Relaxed structures from a DFT study of Hf(NEtMe)4 adsorbed on bare Ru(0001)

They can include metastable forms and reference structures, such as a clean host or a free molecule. Learned potentials proposed many of the starting structures, and made any amorphous part.

A slab (C12H32HfN4Ru100), relaxed in r2SCAN+rVV10 with the first 50 atoms held:
149
Lattice="13.485 0 0 -6.7425 11.6784 0 0 0 30" pbc="T T F"
Ru 0 1.557 5
Ru 2.697 1.557 5
Ru 5.394 1.557 5
Ru 8.091 1.557 5
Ru 10.788 1.557 5
Ru -1.349 3.893 5
Ru 1.349 3.893 5
Ru 4.045 3.893 5
Ru 6.742 3.893 5
Ru 9.44 3.893 5
Ru -2.697 6.229 5
Ru 0 6.229 5
Ru 2.697 6.229 5
Ru 5.394 6.229 5
Ru 8.091 6.229 5
Ru -4.045 8.564 5
Ru -1.349 8.564 5
Ru 1.349 8.564 5
Ru 4.045 8.564 5
Ru 6.742 8.564 5
Ru -5.394 10.9 5
Ru -2.697 10.9 5
Ru 0 10.9 5
Ru 2.697 10.9 5
Ru 5.394 10.9 5
Ru 1.349 0.779 7.126
Ru 4.045 0.779 7.126
Ru 6.742 0.779 7.126
Ru 9.44 0.779 7.126
Ru 12.136 0.779 7.126
Ru 0 3.114 7.126
Ru 2.697 3.114 7.126
Ru 5.394 3.114 7.126
Ru 8.091 3.114 7.126
Ru 10.788 3.114 7.126
Ru -1.349 5.45 7.126
Ru 1.349 5.45 7.126
Ru 4.045 5.45 7.126
Ru 6.742 5.45 7.126
Ru 9.44 5.45 7.126
Ru -2.697 7.786 7.126
Ru 0 7.786 7.126
Ru 2.697 7.786 7.126
Ru 5.394 7.786 7.126
Ru 8.091 7.786 7.126
Ru -4.045 10.121 7.126
Ru -1.349 10.121 7.126
Ru 1.349 10.121 7.126
Ru 4.045 10.121 7.126
Ru 6.742 10.121 7.126
Ru 1.344 3.878 9.249
Ru 4.047 3.892 9.244
Ru 6.742 3.891 9.248
Ru 9.438 3.896 9.246
Ru 0.001 6.231 9.247
Ru 5.395 6.229 9.248
Ru 8.093 6.229 9.249
Ru -1.349 8.564 9.246
Ru 1.346 8.564 9.248
Ru 6.742 8.565 9.244
Ru -2.698 10.901 9.248
Ru -0.001 10.9 9.245
Ru 2.697 10.896 9.243
Ru -0.007 1.557 9.302
Ru 2.68 1.56 9.257
Ru 5.398 1.555 9.257
Ru 8.083 1.555 9.253
Ru 10.8 1.564 9.257
Ru -1.348 3.874 9.26
Ru -2.701 6.236 9.255
Ru 2.702 6.236 9.253
Ru -4.04 8.56 9.256
Ru 4.042 8.559 9.253
Ru -5.405 10.914 9.258
Ru 5.405 10.916 9.257
Ru 4.08 0.782 11.295
Ru 6.738 0.778 11.305
Ru 9.398 0.777 11.287
Ru 2.733 3.131 11.279
Ru 5.403 3.125 11.296
Ru 8.077 3.123 11.293
Ru 10.756 3.125 11.292
Ru 4.067 5.45 11.292
Ru 6.747 5.447 11.302
Ru -1.367 5.478 11.297
Ru 1.386 5.481 11.283
Ru 9.423 5.456 11.295
Ru -2.701 7.789 11.305
Ru 0.004 7.81 11.297
Ru 2.697 7.788 11.302
Ru 5.404 7.768 11.292
Ru 8.085 7.769 11.294
Ru -4.023 10.089 11.291
Ru -1.331 10.112 11.3
Ru 1.331 10.107 11.295
Ru 4.037 10.081 11.287
Ru 6.744 10.089 11.282
Ru 1.428 0.733 11.445
Ru 0.011 3.214 11.437
Ru 12.03 0.741 11.486
H -0.969 5.56 13.324
H 9.447 0.519 13.369
H 3.894 0.602 13.535
H 1.373 5.411 13.488
H 4.139 10.091 13.494
H -4.006 10.287 13.545
N 1.769 0.485 13.629
H 10.009 2.936 13.593
N 0.062 3.727 13.597
H -1.988 4.128 13.649
H -5.763 10.215 13.567
N 11.567 0.436 13.666
H 2.184 3.846 13.71
H 5.892 10.267 13.705
Hf -0.09 1.576 13.815
H 3.08 2.153 13.808
C -1.061 4.612 13.937
C 1.293 4.411 13.987
C -4.915 10.74 14.015
C 4.934 10.693 14.001
C 10.222 0.843 14.119
C 3.033 1.093 14.051
C 10.014 2.288 14.481
H 9.026 2.406 14.932
H 9.963 0.226 14.99
H 3.216 0.967 15.123
H 1.329 4.62 15.062
H 4.787 10.519 15.077
H 10.768 2.636 15.191
C -1.158 5.074 15.387
H -2.134 5.539 15.537
C -4.885 10.436 15.508
H -0.398 5.81 15.647
H -4.942 9.354 15.641
H 1.676 2.483 15.811
N -0.223 1.563 15.898
H -3.97 10.78 15.991
H -5.74 10.896 16.005
H -1.071 4.218 16.06
H 11.55 0.479 16.34
C 0.94 2.145 16.546
C 12.371 0.961 16.872
H 1.452 1.415 17.194
H 0.7 3.021 17.164
H 12.901 0.16 17.419
H 11.219 2.725 17.421
C 11.778 1.921 17.903
H -0.94 2.371 18.534
H 11.091 1.381 18.559

A slab (C12H32HfN4Ru100), relaxed in r2SCAN+rVV10 with the first 50 atoms held:
149
Lattice="13.485 0 0 -6.7425 11.6784 0 0 0 30" pbc="T T F"
Ru 0 1.557 5
Ru 2.697 1.557 5
Ru 5.394 1.557 5
Ru 8.091 1.557 5
Ru 10.788 1.557 5
Ru -1.349 3.893 5
Ru 1.349 3.893 5
Ru 4.045 3.893 5
Ru 6.742 3.893 5
Ru 9.44 3.893 5
Ru -2.697 6.229 5
Ru 0 6.229 5
Ru 2.697 6.229 5
Ru 5.394 6.229 5
Ru 8.091 6.229 5
Ru -4.045 8.564 5
Ru -1.349 8.564 5
Ru 1.349 8.564 5
Ru 4.045 8.564 5
Ru 6.742 8.564 5
Ru -5.394 10.9 5
Ru -2.697 10.9 5
Ru 0 10.9 5
Ru 2.697 10.9 5
Ru 5.394 10.9 5
Ru 1.349 0.779 7.126
Ru 4.045 0.779 7.126
Ru 6.742 0.779 7.126
Ru 9.44 0.779 7.126
Ru 12.136 0.779 7.126
Ru 0 3.114 7.126
Ru 2.697 3.114 7.126
Ru 5.394 3.114 7.126
Ru 8.091 3.114 7.126
Ru 10.788 3.114 7.126
Ru -1.349 5.45 7.126
Ru 1.349 5.45 7.126
Ru 4.045 5.45 7.126
Ru 6.742 5.45 7.126
Ru 9.44 5.45 7.126
Ru -2.697 7.786 7.126
Ru 0 7.786 7.126
Ru 2.697 7.786 7.126
Ru 5.394 7.786 7.126
Ru 8.091 7.786 7.126
Ru -4.045 10.121 7.126
Ru -1.349 10.121 7.126
Ru 1.349 10.121 7.126
Ru 4.045 10.121 7.126
Ru 6.742 10.121 7.126
Ru 5.391 1.556 9.237
Ru 4.054 3.895 9.248
Ru 9.443 3.886 9.24
Ru -2.693 6.232 9.246
Ru -4.046 8.564 9.239
Ru -1.351 8.567 9.248
Ru 1.347 8.565 9.24
Ru -2.696 10.9 9.25
Ru -0.003 10.898 9.245
Ru 2.691 10.902 9.244
Ru 5.394 10.908 9.242
Ru -0.015 1.567 9.278
Ru 2.694 1.555 9.251
Ru 8.093 1.557 9.252
Ru 10.802 1.566 9.278
Ru -1.351 3.874 9.279
Ru 1.339 3.89 9.256
Ru 6.74 3.891 9.253
Ru -0.002 6.224 9.252
Ru 2.692 6.23 9.253
Ru 5.395 6.231 9.253
Ru 8.087 6.235 9.255
Ru 4.044 8.561 9.255
Ru 6.747 8.564 9.258
Ru -5.393 10.907 9.253
Ru 1.398 0.762 11.288
Ru 4.049 0.764 11.298
Ru 6.735 0.769 11.296
Ru 9.387 0.758 11.28
Ru 2.736 3.12 11.288
Ru 5.408 3.105 11.293
Ru 8.05 3.102 11.292
Ru -1.329 5.496 11.28
Ru 1.359 5.487 11.29
Ru 4.066 5.47 11.29
Ru 6.715 5.461 11.297
Ru 9.422 5.482 11.29
Ru -2.685 7.806 11.294
Ru -0.001 7.788 11.3
Ru 2.687 7.774 11.3
Ru 5.397 7.757 11.297
Ru 8.095 7.794 11.299
Ru -4.032 10.119 11.302
Ru -1.349 10.121 11.301
Ru 1.325 10.119 11.291
Ru 4.014 10.086 11.286
Ru 6.768 10.093 11.297
Ru 12.128 0.711 11.435
Ru 0.08 3.139 11.475
Ru 10.728 3.133 11.452
H 9.234 5.292 13.237
H 3.196 3.642 13.303
H -2.441 5.439 13.369
H 6.407 10.044 13.363
H 4.045 10.137 13.37
H 9.937 0.021 13.499
H 8.168 3.231 13.507
N 12.028 0.17 13.6
N 0.438 3.273 13.686
N 10.283 3.509 13.67
H 1.67 1.577 13.776
C 10.161 4.959 13.812
H 1.147 5.286 13.842
H -6.115 11.494 13.807
Hf 12.046 2.309 13.859
C 4.042 11.132 13.907
H 9.082 1.789 13.994
H -0.583 5.096 14.049
C 6.414 10.997 13.962
C 9.04 2.873 14.106
C 1.565 2.535 14.302
C 2.906 3.24 14.297
C 0.376 4.62 14.266
H 3.693 2.543 14.588
H 2.927 4.101 14.967
H -3.654 6.655 15.042
H 6.36 10.647 14.999
H 8.797 3.106 15.148
C 9.951 5.579 15.188
H 1.308 2.328 15.348
H 0.512 4.576 15.356
H 2.776 10.337 15.43
C 3.752 10.823 15.37
H 9.055 5.212 15.689
H -2.669 5.417 15.831
H 4.485 10.147 15.812
H 10.468 0.068 15.951
H 0.034 0.768 15.967
N 11.979 2.219 15.953
H 10.308 3.38 16.374
C -0.593 1.333 16.657
C 11.088 2.849 16.913
H 12.344 0.601 17.272
H 0.089 1.871 17.329
H -1.157 4.581 17.326
H 10.579 2.07 17.51
C -1.722 3.825 17.877
H -2.472 4.335 18.486
H -1.034 3.322 18.557

The free adsorbate (C12H32HfN4), relaxed in r2SCAN+rVV10:
49
C12H32HfN4
Hf 0.064 -0.191 -0.198
C 0 3.74 0.592
C -0.86 2.729 -0.16
N -0.104 1.718 -0.879
C 0.534 2.221 -2.078
H 0.633 3.225 1.318
H 0.645 4.299 -0.087
H -0.624 4.46 1.127
H -1.526 3.259 -0.861
H -1.52 2.227 0.559
H 1.054 1.411 -2.597
H -0.205 2.642 -2.776
H 1.275 3.006 -1.875
C -1.35 1.153 3.463
C -1.226 -0.07 2.558
N 0.039 -0.172 1.849
C 1.169 -0.394 2.726
H -1.18 2.072 2.898
H -0.625 1.12 4.277
H -2.345 1.2 3.91
H -1.394 -0.978 3.162
H -2.036 -0.049 1.817
H 1.391 0.47 3.368
H 2.068 -0.603 2.142
H 1.001 -1.257 3.39
C -2.84 0.208 -2.244
C -2.695 -1.177 -1.643
N -1.5 -1.321 -0.844
C -1.398 -2.651 -0.267
H -1.987 0.448 -2.882
H -2.895 0.97 -1.465
H -3.748 0.267 -2.847
H -3.584 -1.404 -1.03
H -2.694 -1.928 -2.451
H -0.498 -2.741 0.358
H -1.332 -3.432 -1.039
H -2.257 -2.891 0.377
C 2.852 -3.249 -0.791
C 2.083 -2.207 -1.599
N 1.806 -0.982 -0.874
C 2.983 -0.175 -0.608
H 2.992 -4.162 -1.374
H 2.306 -3.502 0.121
H 3.841 -2.888 -0.504
H 1.129 -2.635 -1.921
H 2.647 -1.976 -2.518
H 3.522 0.073 -1.534
H 3.695 -0.658 0.074
H 2.695 0.777 -0.141

A slab (C12H32HfN4Ru100), relaxed in rev-vdW-DF2 with the first 50 atoms held:
149
Lattice="13.5565 0 0 -6.7782 11.7403 0 0 0 30.159" pbc="T T F"
Ru 0 1.565 5.027
Ru 2.711 1.565 5.027
Ru 5.423 1.565 5.027
Ru 8.134 1.565 5.027
Ru 10.845 1.565 5.027
Ru -1.356 3.914 5.027
Ru 1.356 3.914 5.027
Ru 4.066 3.914 5.027
Ru 6.778 3.914 5.027
Ru 9.49 3.914 5.027
Ru -2.711 6.262 5.027
Ru 0 6.262 5.027
Ru 2.711 6.262 5.027
Ru 5.423 6.262 5.027
Ru 8.134 6.262 5.027
Ru -4.066 8.609 5.027
Ru -1.356 8.609 5.027
Ru 1.356 8.609 5.027
Ru 4.066 8.609 5.027
Ru 6.778 8.609 5.027
Ru -5.423 10.958 5.027
Ru -2.711 10.958 5.027
Ru 0 10.958 5.027
Ru 2.711 10.958 5.027
Ru 5.423 10.958 5.027
Ru 1.356 0.783 7.164
Ru 4.066 0.783 7.164
Ru 6.778 0.783 7.164
Ru 9.49 0.783 7.164
Ru 12.2 0.783 7.164
Ru 0 3.131 7.164
Ru 2.711 3.131 7.164
Ru 5.423 3.131 7.164
Ru 8.134 3.131 7.164
Ru 10.845 3.131 7.164
Ru -1.356 5.479 7.164
Ru 1.356 5.479 7.164
Ru 4.066 5.479 7.164
Ru 6.778 5.479 7.164
Ru 9.49 5.479 7.164
Ru -2.711 7.827 7.164
Ru 0 7.827 7.164
Ru 2.711 7.827 7.164
Ru 5.423 7.827 7.164
Ru 8.134 7.827 7.164
Ru -4.066 10.175 7.164
Ru -1.356 10.175 7.164
Ru 1.356 10.175 7.164
Ru 4.066 10.175 7.164
Ru 6.778 10.175 7.164
Ru 2.693 1.568 9.306
Ru 5.426 1.564 9.303
Ru 8.126 1.563 9.3
Ru 10.858 1.572 9.307
Ru -1.353 3.895 9.309
Ru 1.35 3.898 9.299
Ru 4.067 3.913 9.292
Ru 6.778 3.912 9.294
Ru 9.489 3.916 9.295
Ru -2.716 6.269 9.302
Ru 0.001 6.264 9.294
Ru 2.715 6.268 9.3
Ru 5.423 6.262 9.295
Ru 8.136 6.262 9.296
Ru -4.062 8.605 9.302
Ru -1.356 8.609 9.293
Ru 1.353 8.61 9.295
Ru 4.064 8.605 9.299
Ru 6.777 8.612 9.292
Ru -5.435 10.973 9.307
Ru -2.712 10.959 9.294
Ru -0.002 10.958 9.293
Ru 2.711 10.954 9.291
Ru 5.433 10.975 9.307
Ru -0.007 1.565 9.354
Ru 9.447 0.78 11.345
Ru 2.747 3.146 11.341
Ru 1.39 5.512 11.342
Ru 4.054 10.136 11.346
Ru 6.78 10.142 11.343
Ru 4.103 0.785 11.352
Ru 6.773 0.781 11.366
Ru 5.43 3.141 11.357
Ru 8.122 3.138 11.354
Ru 10.813 3.14 11.354
Ru -1.374 5.508 11.356
Ru 4.085 5.479 11.352
Ru 6.782 5.477 11.362
Ru 9.474 5.484 11.356
Ru -2.714 7.83 11.366
Ru 0.003 7.849 11.359
Ru 2.71 7.829 11.363
Ru 5.431 7.811 11.353
Ru 8.127 7.813 11.355
Ru -4.043 10.143 11.35
Ru -1.341 10.167 11.361
Ru 1.339 10.163 11.357
Ru 1.435 0.738 11.514
Ru 0.011 3.228 11.506
Ru 12.094 0.746 11.554
H -0.986 5.572 13.392
H 9.513 0.515 13.463
H 3.914 0.618 13.626
H 1.373 5.429 13.562
H 4.167 10.142 13.551
H -4.03 10.342 13.589
N 1.781 0.487 13.707
H 10.06 2.936 13.697
N 0.058 3.739 13.679
H -2.004 4.128 13.727
H -5.799 10.274 13.658
N 11.637 0.431 13.756
H 2.189 3.857 13.793
H 5.932 10.314 13.77
Hf -0.086 1.577 13.903
H 3.083 2.174 13.885
C -1.073 4.621 14.019
C 3.042 1.108 14.139
C 1.293 4.426 14.072
C 4.967 10.74 14.073
C -4.933 10.798 14.091
C 10.289 0.836 14.222
C 10.073 2.284 14.592
H 10.036 0.209 15.099
H 9.079 2.393 15.054
H 3.216 0.99 15.223
H 1.327 4.641 15.154
H 4.815 10.549 15.154
H 10.832 2.639 15.304
C -1.177 5.099 15.468
H -2.155 5.584 15.602
C -4.857 10.48 15.584
H -0.405 5.834 15.731
H -4.918 9.389 15.709
H 1.705 2.538 15.948
N -0.182 1.564 16.002
H -3.916 10.812 16.044
H -5.697 10.943 16.121
H -1.111 4.245 16.158
H 11.688 0.408 16.424
C 0.962 2.17 16.672
C 12.493 0.921 16.967
H 1.485 1.44 17.326
H 0.688 3.037 17.303
H 13.053 0.129 17.516
H 11.271 2.648 17.528
C 11.856 1.85 18.008
H 11.176 1.273 18.653
H -0.95 2.32 18.66

A slab (C12H32HfN4Ru100), relaxed in vdW-DF2 with the first 50 atoms held:
149
Lattice="13.9732 0 0 -6.9866 12.1011 0 0 0 31.086" pbc="T T F"
Ru 0 1.613 5.181
Ru 2.795 1.613 5.181
Ru 5.589 1.613 5.181
Ru 8.384 1.613 5.181
Ru 11.178 1.613 5.181
Ru -1.398 4.034 5.181
Ru 1.398 4.034 5.181
Ru 4.191 4.034 5.181
Ru 6.986 4.034 5.181
Ru 9.782 4.034 5.181
Ru -2.795 6.455 5.181
Ru 0 6.455 5.181
Ru 2.795 6.455 5.181
Ru 5.589 6.455 5.181
Ru 8.384 6.455 5.181
Ru -4.191 8.874 5.181
Ru -1.398 8.874 5.181
Ru 1.398 8.874 5.181
Ru 4.191 8.874 5.181
Ru 6.986 8.874 5.181
Ru -5.589 11.295 5.181
Ru -2.795 11.295 5.181
Ru 0 11.295 5.181
Ru 2.795 11.295 5.181
Ru 5.589 11.295 5.181
Ru 1.398 0.807 7.384
Ru 4.191 0.807 7.384
Ru 6.986 0.807 7.384
Ru 9.782 0.807 7.384
Ru 12.575 0.807 7.384
Ru 0 3.227 7.384
Ru 2.795 3.227 7.384
Ru 5.589 3.227 7.384
Ru 8.384 3.227 7.384
Ru 11.178 3.227 7.384
Ru -1.398 5.647 7.384
Ru 1.398 5.647 7.384
Ru 4.191 5.647 7.384
Ru 6.986 5.647 7.384
Ru 9.782 5.647 7.384
Ru -2.795 8.068 7.384
Ru 0 8.068 7.384
Ru 2.795 8.068 7.384
Ru 5.589 8.068 7.384
Ru 8.384 8.068 7.384
Ru -4.191 10.487 7.384
Ru -1.398 10.487 7.384
Ru 1.398 10.487 7.384
Ru 4.191 10.487 7.384
Ru 6.986 10.487 7.384
Ru 2.768 1.614 9.598
Ru 5.591 1.614 9.584
Ru 8.375 1.614 9.582
Ru 11.196 1.618 9.599
Ru -1.389 4.012 9.602
Ru 1.384 4.016 9.592
Ru 4.191 4.035 9.579
Ru 6.985 4.035 9.579
Ru 9.779 4.037 9.582
Ru -2.801 6.462 9.584
Ru -0.002 6.459 9.572
Ru 2.797 6.462 9.581
Ru 5.588 6.455 9.578
Ru 8.383 6.456 9.579
Ru -4.19 8.871 9.584
Ru -1.399 8.876 9.577
Ru 1.393 8.876 9.577
Ru 4.188 8.872 9.581
Ru 6.984 8.877 9.579
Ru -5.603 11.318 9.599
Ru -2.797 11.297 9.573
Ru -0.003 11.296 9.576
Ru 2.792 11.294 9.57
Ru 5.598 11.32 9.598
Ru -0.008 1.616 9.669
Ru 4.229 0.807 11.686
Ru 6.979 0.806 11.711
Ru 9.735 0.8 11.683
Ru 2.829 3.244 11.685
Ru 5.593 3.235 11.703
Ru 8.372 3.236 11.7
Ru 11.146 3.241 11.697
Ru 4.203 5.649 11.698
Ru 6.986 5.648 11.707
Ru -1.42 5.687 11.686
Ru 1.421 5.692 11.675
Ru 9.768 5.652 11.702
Ru -2.798 8.074 11.711
Ru 0 8.084 11.702
Ru 2.792 8.074 11.708
Ru 5.593 8.06 11.699
Ru 8.377 8.06 11.701
Ru -4.165 10.457 11.683
Ru -1.391 10.486 11.706
Ru 1.384 10.482 11.701
Ru 4.17 10.454 11.679
Ru 6.984 10.453 11.686
Ru 1.479 0.758 11.912
Ru 12.464 0.773 11.942
Ru 0.01 3.336 11.908
H -1.033 5.618 14.012
H 9.921 0.487 14.079
N 0.076 3.816 14.24
H 1.388 5.511 14.19
H 4.436 10.521 14.212
H -5.924 10.632 14.208
N 1.792 0.522 14.271
N 12.04 0.475 14.349
H 3.926 0.697 14.26
H 10.417 2.937 14.262
H 2.212 3.958 14.313
H 6.174 10.741 14.339
H -4.182 10.758 14.261
H 3.08 2.229 14.447
H -1.996 4.191 14.358
Hf -0.092 1.634 14.47
C 1.334 4.507 14.645
C -1.077 4.697 14.63
C 3.055 1.18 14.729
C 5.221 11.128 14.689
C -5.111 11.176 14.685
C 10.656 0.841 14.825
C 10.381 2.306 15.153
H 9.366 2.389 15.551
H 10.452 0.247 15.725
H 1.393 4.642 15.729
H 3.18 1.105 15.813
H 5.147 10.965 15.771
H 11.075 2.692 15.901
C -1.157 5.142 16.106
C -5.138 10.879 16.199
H -2.116 5.643 16.258
H -5.094 9.795 16.334
H -0.371 5.852 16.368
N -0.141 1.67 16.604
H 1.757 2.644 16.617
H -6.055 11.247 16.66
H -4.287 11.312 16.727
H -1.102 4.288 16.78
H 12.152 0.485 17.033
C 1.005 2.276 17.314
C 12.928 1.018 17.575
H 0.713 3.127 17.942
H 1.499 1.54 17.968
H 13.492 0.258 18.146
H 11.646 2.724 18.09
C 12.24 1.959 18.594
H 11.571 1.375 19.232
H -1.013 2.46 19.244
